Relaxed structures: In0.3125Ga0.6875As/In0.3125Al0.6875As0.1875P0.8125 on In0.25Ga0.75As(001)

Each layer is strained to the substrate's lattice, and an alloy is one quasirandom cell.

Bulk In0.3125Al0.6875As0.1875P0.8125, strained in its (001) plane (11 Al, 3 As, 5 In and 13 P atoms), relaxed in r2SCAN+rVV10:
32
Lattice="8.1459 0 0 0 8.1459 0 0 0 10.9694" pbc="T T T"
In 4.059 0.001 0.735
Al 0.043 4.097 0.652
In 4.028 4.067 0.691
In 0.012 8.113 0.695
As 6.215 4.181 2.094
P 2.025 0.007 2.248
P 1.928 4.068 2.158
P 6.117 8.045 2.185
Al 2.013 2.044 3.509
Al 2.017 6.104 3.493
Al 6.12 6.134 3.543
In 6.126 2.022 3.557
P 0.001 6.125 4.827
P 4.065 6.111 4.804
P 0.115 2.028 4.936
P 3.956 2.035 4.913
Al 0.042 4.099 6.125
Al 4.029 4.103 6.131
Al 0.011 8.125 6.169
Al 4.062 8.115 6.177
P 2.029 4.176 7.42
P 2.019 8.044 7.441
P 6.131 0.007 7.497
As 6.116 4.062 7.474
In 2.02 2.043 8.825
Al 1.978 6.103 8.791
Al 6.174 6.134 8.825
Al 6.133 2.008 8.872
As 4.056 6.123 10.079
P 4.164 2.018 10.191
P 0.026 6.022 10.173
P 8.064 2.118 10.28

A superlattice of the two layers (15 Al, 28 As, 15 Ga, 18 In and 20 P atoms), relaxed in r2SCAN:
96
Lattice="8.1459 0 0 0 8.1459 0 0 0 33.9139" pbc="T T T"
In 0.046 4.117 0.814
Ga 4.008 4.112 0.785
In 0.069 8.107 0.806
In 3.997 8.118 0.751
As 6 4.164 2.204
As 6.092 8.058 2.269
As 2.128 4.096 2.378
As 2.051 8.139 2.468
In 6.089 2.055 3.722
Ga 6.082 6.097 3.691
Ga 2.057 2.062 3.786
Ga 2.056 6.097 3.803
As 4.109 6.109 5.149
As 8.105 6.096 5.114
As 0.074 2.048 5.222
As 3.997 2.04 5.253
Ga 4.082 4.106 6.563
Ga 8.133 4.105 6.557
Ga 4.081 8.115 6.562
Ga 8.133 8.113 6.557
As 2.038 4.173 7.893
As 2.046 8.044 7.909
As 6.091 0.004 7.98
As 6.104 4.072 7.961
In 2.061 2.045 9.38
Ga 6.085 2.052 9.376
Ga 2.057 6.097 9.359
Ga 6.088 6.097 9.362
As 0.01 6.107 10.679
As 8.044 2.029 10.797
As 4.063 6.034 10.787
As 4.174 2.119 10.904
In 0.004 4.107 12.32
Ga 4.083 4.112 12.321
In 8.143 8.101 12.328
In 4.089 8.111 12.373
As 2.133 4.065 13.825
As 6.024 4.186 13.799
As 2.019 0.011 13.945
As 6.14 8.031 13.949
Ga 2.043 6.081 15.246
Ga 2.043 2.067 15.291
In 6.127 2.082 15.324
Ga 6.118 6.059 15.348
As 4.041 6.104 16.641
As 0.051 5.982 16.695
As 3.971 2.026 16.751
As 0.125 2.148 16.807
In 0.051 8.104 18.232
Al 0.106 4.1 18.268
In 3.981 4.102 18.272
In 4.026 8.101 18.289
As 6.211 4.173 19.616
P 6.123 8.047 19.689
P 1.94 4.088 19.793
P 2.024 8.134 19.834
Al 2.022 2.033 21.076
In 6.12 2.016 21.077
Al 2.017 6.115 21.092
Al 6.126 6.138 21.059
P 4.087 6.114 22.346
P 8.13 6.126 22.371
P 0.104 2.025 22.464
P 3.969 2.032 22.455
Al 0.034 4.095 23.648
Al 4.038 4.103 23.661
Al 0.002 8.127 23.692
Al 4.072 8.115 23.705
P 2.026 4.175 24.929
P 2.018 8.044 24.941
P 6.134 0.009 25.013
As 6.12 4.06 24.998
In 2.015 2.038 26.325
Al 1.973 6.108 26.287
Al 6.178 6.14 26.325
Al 6.135 2.002 26.374
As 4.055 6.129 27.555
P 4.165 2.011 27.673
P 0.024 6.038 27.668
P 8.059 2.102 27.777
Al 0.037 4.097 29.075
In 4.035 4.067 29.117
In 0.007 8.113 29.187
In 4.06 8.143 29.181
P 1.925 4.064 30.543
As 6.216 4.191 30.515
P 2.047 0.015 30.71
P 6.092 8.042 30.666
Al 2.02 2.085 31.924
Al 2.024 6.069 31.881
In 6.107 2.051 31.989
Al 6.099 6.111 31.996
P 4.02 5.994 33.223
P 0.03 6.11 33.173
P 0.12 2.041 33.305
P 3.94 2.16 33.334
